Relaxed crystal structures

Li4Mn2V3Sb3O16 (Cm), relaxed in r2SCAN+U:
{"group": "Cm", "cell": {"a": 10.547, "b": 6.082, "c": 9.882, "beta": 90.12}, "sites": [["Li", "2a", 0, 0, 0], ["Li", "2a", 0.0065, 0, 0.5145], ["Li", "2a", 0.3314, 0, 0.6357], ["Li", "2a", 0.6691, 0, 0.1007], ["Mn", "2a", 0.3197, 0, 0.9854], ["Mn", "2a", 0.6507, 0, 0.5242], ["V", "2a", 0.1647, 0, 0.288], ["V", "4b", 0.0766, 0.2533, 0.7907], ["Sb", "2a", 0.8242, 0, 0.7896], ["Sb", "4b", 0.4119, 0.2476, 0.289], ["O", "2a", 0.1463, 0, 0.8963], ["O", "2a", 0.335, 0, 0.4006], ["O", "2a", 0.4842, 0, 0.1778], ["O", "2a", 0.5109, 0, 0.6798], ["O", "2a", 0.6679, 0, 0.9025], ["O", "2a", 0.8434, 0, 0.4006], ["O", "2a", 0.9868, 0, 0.6897], ["O", "2a", 0.9918, 0, 0.184], ["O", "4b", 0.0704, 0.2302, 0.395], ["O", "4b", 0.2376, 0.274, 0.6755], ["O", "4b", 0.256, 0.2284, 0.1824], ["O", "4b", 0.4148, 0.2708, 0.9024]]}

Li2MnHfO4 (I-4m2), relaxed in r2SCAN+U:
{"group": "I-4m2", "cell": {"a": 4.204, "c": 9.423}, "sites": [["Hf", "2a", 0, 0, 0], ["Li", "2b", 0, 0, 0.5], ["Mn", "2c", 0, 0.5, 0.25], ["Li", "2d", 0, 0.5, 0.75], ["O", "4e", 0, 0, 0.2193], ["O", "4f", 0, 0.5, 0.0022]]}

MnTa2O6 (P42/mnm), relaxed in r2SCAN+U:
{"group": "P4_2/mnm", "cell": {"a": 4.78, "c": 9.317}, "sites": [["Mn", "2a", 0, 0, 0], ["Ta", "4e", 0, 0, 0.3324], ["O", "4f", 0.3151, 0.3151, 0], ["O", "8j", 0.2929, 0.2929, 0.3182]]}

MnSn(BO3)2 (R-3), relaxed in r2SCAN+U:
{"group": "R-3", "cell": {"a": 4.784, "c": 15.337}, "sites": [["Mn", "3a", 0, 0, 0], ["Sn", "3b", 0, 0, 0.5], ["B", "6c", 0, 0, 0.2449], ["O", "18f", 0.2809, -0.0132, 0.2459]]}

MgMnSiO4 (Pnma), relaxed in r2SCAN+U:
{"group": "Pbnm", "cell": {"a": 4.787, "b": 10.541, "c": 6.136}, "sites": [["Mg", "4a", 0, 0, 0], ["Mn", "4c", 0.9853, 0.279, 0.25], ["Si", "4c", 0.4212, 0.0892, 0.25], ["O", "4c", 0.7585, 0.0841, 0.25], ["O", "4c", 0.2338, 0.4485, 0.25], ["O", "8d", 0.2766, 0.1567, 0.037]]}

MgMnGeO4 (Pnma), relaxed in r2SCAN+U:
{"group": "Pbnm", "cell": {"a": 4.954, "b": 10.64, "c": 6.178}, "sites": [["Mg", "4a", 0, 0, 0], ["Mn", "4c", 0.9897, 0.2777, 0.25], ["Ge", "4c", 0.4308, 0.0898, 0.25], ["O", "4c", 0.7806, 0.0855, 0.25], ["O", "4c", 0.2415, 0.442, 0.25], ["O", "8d", 0.2665, 0.158, 0.0249]]}

Li2MnSiO4 (Pmn21), relaxed in r2SCAN+U:
{"group": "Pmn2_1", "cell": {"a": 6.312, "b": 5.343, "c": 4.968}, "sites": [["Li", "4b", 0.2492, 0.3309, 0.99], ["Mn", "2a", 0, 0.1703, 0.4872], ["Si", "2a", 0, 0.8207, -0.0029], ["O", "4b", 0.2117, 0.6788, 0.8832], ["O", "2a", 0, 0.1161, 0.903], ["O", "2a", 0, 0.8125, 0.3265]]}

MnScAlO4 (Pnma), relaxed in r2SCAN+U:
{"group": "Pbnm", "cell": {"a": 4.993, "b": 10.489, "c": 6.301}, "sites": [["Sc", "4a", 0, 0, 0], ["Mn", "4c", 0.9824, 0.2806, 0.25], ["Al", "4c", 0.429, 0.096, 0.25], ["O", "4c", 0.7763, 0.0844, 0.25], ["O", "4c", 0.2441, 0.4432, 0.25], ["O", "8d", 0.2638, 0.1578, 0.0249]]}

CaMnGeO4 (Pnma), relaxed in r2SCAN:
{"group": "Pbnm", "cell": {"a": 5.21, "b": 10.639, "c": 6.594}, "sites": [["Ca", "4a", 0, 0, 0], ["Mn", "4c", 0.9893, 0.2831, 0.25], ["Ge", "4c", 0.4406, 0.106, 0.25], ["O", "4c", 0.7748, 0.1028, 0.25], ["O", "4c", 0.1959, 0.4515, 0.25], ["O", "8d", 0.2882, 0.1746, 0.0375]]}

CaMnGeO4 (Pnma), relaxed in r2SCAN+U:
{"group": "Pbnm", "cell": {"a": 5.214, "b": 10.694, "c": 6.594}, "sites": [["Ca", "4a", 0, 0, 0], ["Mn", "4c", 0.9904, 0.2826, 0.25], ["Ge", "4c", 0.4398, 0.1054, 0.25], ["O", "4c", 0.7737, 0.102, 0.25], ["O", "4c", 0.197, 0.4519, 0.25], ["O", "8d", 0.2871, 0.174, 0.0379]]}

CaMnGeO4 (Pnma), relaxed in r2SCAN+U:
{"group": "Pnma", "cell": {"a": 11.311, "b": 6.534, "c": 5.103}, "sites": [["Ca", "4c", 0.2238, 0.25, 0.4886], ["Mn", "4a", 0, 0, 0], ["Ge", "4c", 0.4131, 0.25, 0.9248], ["O", "4c", 0.053, 0.25, 0.7372], ["O", "4c", 0.4148, 0.25, 0.2662], ["O", "8d", 0.1546, 0.5368, 0.2729]]}

CaMnGeO4 (Pnma), relaxed in r2SCAN+U:
{"group": "Pnma", "cell": {"a": 9.561, "b": 6.945, "c": 5.366}, "sites": [["Ca", "4c", 0.3514, 0.25, 0.9845], ["Mn", "4a", 0, 0, 0], ["Ge", "4c", 0.1809, 0.25, 0.4784], ["O", "8d", 0.1166, 0.0477, 0.3223], ["O", "4c", 0.364, 0.25, 0.4268], ["O", "4c", 0.1274, 0.25, 0.7924]]}

CaMnGeO4 (P21/c), relaxed in r2SCAN+U:
{"group": "P2_1/n", "cell": {"a": 5.411, "b": 9.539, "c": 6.955, "beta": 94.84}, "sites": [["Ca", "4e", 0.9902, 0.3518, 0.2921], ["Mn", "2a", 0, 0, 0], ["Mn", "2d", 0, 0, 0.5], ["Ge", "4e", 0.4797, 0.1793, 0.2817], ["O", "4e", 0.3327, 0.0938, 0.0794], ["O", "4e", 0.3216, 0.1337, 0.4811], ["O", "4e", 0.4279, 0.362, 0.2557], ["O", "4e", 0.7934, 0.1307, 0.2841]]}
